Relaxed surfaces of TeO5Li4 (I4/m)

Miller indices refer to the conventional cell with roughly a = 6.8 Å, c = 4.0 Å. A slab's termination, or an adsorbate's site, needn't be the most stable one. Unless it was free, the lattice is the bulk crystal's, which may come from another functional.

A (001) slab (24 Li, 30 O and 6 Te atoms), relaxed in r2SCAN:
60
Lattice="6.7784 0 0 0 6.7784 0 0 0 24.258" pbc="T T F"
O 4.973 0.519 7.035
O 0.519 1.806 7.035
O 6.26 4.973 7.035
O 1.806 6.26 7.035
Li 2.576 1.393 7.103
Li 5.385 2.576 7.103
O 3.389 3.389 7.127
Li 1.393 4.202 7.103
Li 4.202 5.385 7.103
Te 0 0 7.223
Te 3.389 3.389 9.024
O 0 0 9.136
O 2.811 1.562 9.119
O 5.217 2.811 9.119
O 1.562 3.968 9.119
O 3.968 5.217 9.119
Li 4.614 0.743 9.156
Li 0.743 2.164 9.156
Li 6.036 4.614 9.156
Li 2.164 6.036 9.156
O 4.962 0.546 11.135
Li 2.606 1.287 11.109
O 0.546 1.816 11.135
Li 5.492 2.606 11.109
O 3.389 3.389 11.106
Li 1.287 4.173 11.109
O 6.232 4.962 11.135
Li 4.173 5.492 11.109
O 1.816 6.232 11.135
Te 0 0 11.194
Li 4.676 0.784 13.15
O 2.843 1.573 13.123
Li 0.784 2.102 13.15
O 5.205 2.843 13.123
Te 3.389 3.389 13.064
O 1.573 3.936 13.123
Li 5.995 4.676 13.15
O 3.936 5.205 13.123
Li 2.102 5.995 13.15
O 0 0 13.152
O 4.951 0.578 15.14
Li 2.646 1.225 15.103
O 0.578 1.828 15.14
Li 5.553 2.646 15.103
O 3.389 3.389 15.122
Li 1.225 4.132 15.103
O 6.2 4.951 15.14
Li 4.132 5.553 15.103
O 1.828 6.2 15.14
Te 0 0 15.234
Te 3.389 3.389 17.035
O 0 0 17.131
Li 4.783 0.813 17.155
O 2.87 1.583 17.223
Li 0.813 1.996 17.155
O 5.195 2.87 17.223
O 1.583 3.908 17.223
Li 5.965 4.783 17.155
O 3.908 5.195 17.223
Li 1.996 5.965 17.155

A (001) slab (36 Li, 45 O and 9 Te atoms), relaxed in r2SCAN with the first 30 atoms held:
90
Lattice="6.7784 0 0 0 6.7784 0 0 0 30.2569" pbc="T T F"
O 0 0 13.129
Li 4.664 0.779 13.129
O 2.837 1.576 13.129
Li 0.779 2.115 13.129
O 5.202 2.837 13.129
Te 3.389 3.389 13.129
O 1.576 3.941 13.129
Li 5.999 4.664 13.129
O 3.941 5.202 13.129
Li 2.115 5.999 13.129
Te 0 0 15.128
O 4.965 0.552 15.128
Li 2.61 1.275 15.128
O 0.552 1.813 15.128
Li 5.504 2.61 15.128
O 3.389 3.389 15.128
Li 1.275 4.168 15.128
O 6.226 4.965 15.128
Li 4.168 5.504 15.128
O 1.813 6.226 15.128
O 0 0 17.128
Li 4.664 0.779 17.128
O 2.837 1.576 17.128
Li 0.779 2.115 17.128
O 5.202 2.837 17.128
Te 3.389 3.389 17.128
O 1.576 3.941 17.128
Li 5.999 4.664 17.128
O 3.941 5.202 17.128
Li 2.115 5.999 17.128
O 4.971 0.514 7.033
O 0.514 1.807 7.033
O 6.264 4.971 7.033
O 1.807 6.264 7.033
Li 2.573 1.407 7.112
Li 5.372 2.573 7.112
O 3.389 3.389 7.146
Li 1.407 4.206 7.112
Li 4.206 5.372 7.112
Te 0 0 7.211
Te 3.389 3.389 9.049
O 0 0 9.128
O 2.805 1.561 9.126
O 5.218 2.805 9.126
O 1.561 3.974 9.126
O 3.974 5.218 9.126
Li 4.599 0.735 9.154
Li 0.735 2.179 9.154
Li 6.044 4.599 9.154
Li 2.179 6.044 9.154
O 4.962 0.537 11.131
Li 2.604 1.31 11.12
O 0.537 1.817 11.131
Li 5.468 2.604 11.12
O 3.389 3.389 11.121
Li 1.31 4.175 11.12
O 6.241 4.962 11.131
Li 4.175 5.468 11.12
O 1.817 6.241 11.131
Te 0 0 11.155
Te 0 0 19.101
O 4.962 0.537 19.126
Li 2.604 1.31 19.137
O 0.537 1.817 19.126
Li 5.468 2.604 19.137
O 3.389 3.389 19.135
Li 1.31 4.175 19.137
O 6.241 4.962 19.126
Li 4.175 5.468 19.137
O 1.817 6.241 19.126
O 0 0 21.129
Li 4.599 0.735 21.103
O 2.805 1.561 21.131
Li 0.735 2.179 21.103
O 5.218 2.805 21.131
O 1.561 3.974 21.131
Li 6.044 4.599 21.103
O 3.974 5.218 21.131
Li 2.179 6.044 21.103
Te 3.389 3.389 21.208
Te 0 0 23.045
Li 2.573 1.407 23.145
Li 5.372 2.573 23.145
O 3.389 3.389 23.11
Li 1.407 4.206 23.145
Li 4.206 5.372 23.145
O 4.971 0.514 23.224
O 0.514 1.807 23.224
O 6.264 4.971 23.224
O 1.807 6.264 23.224
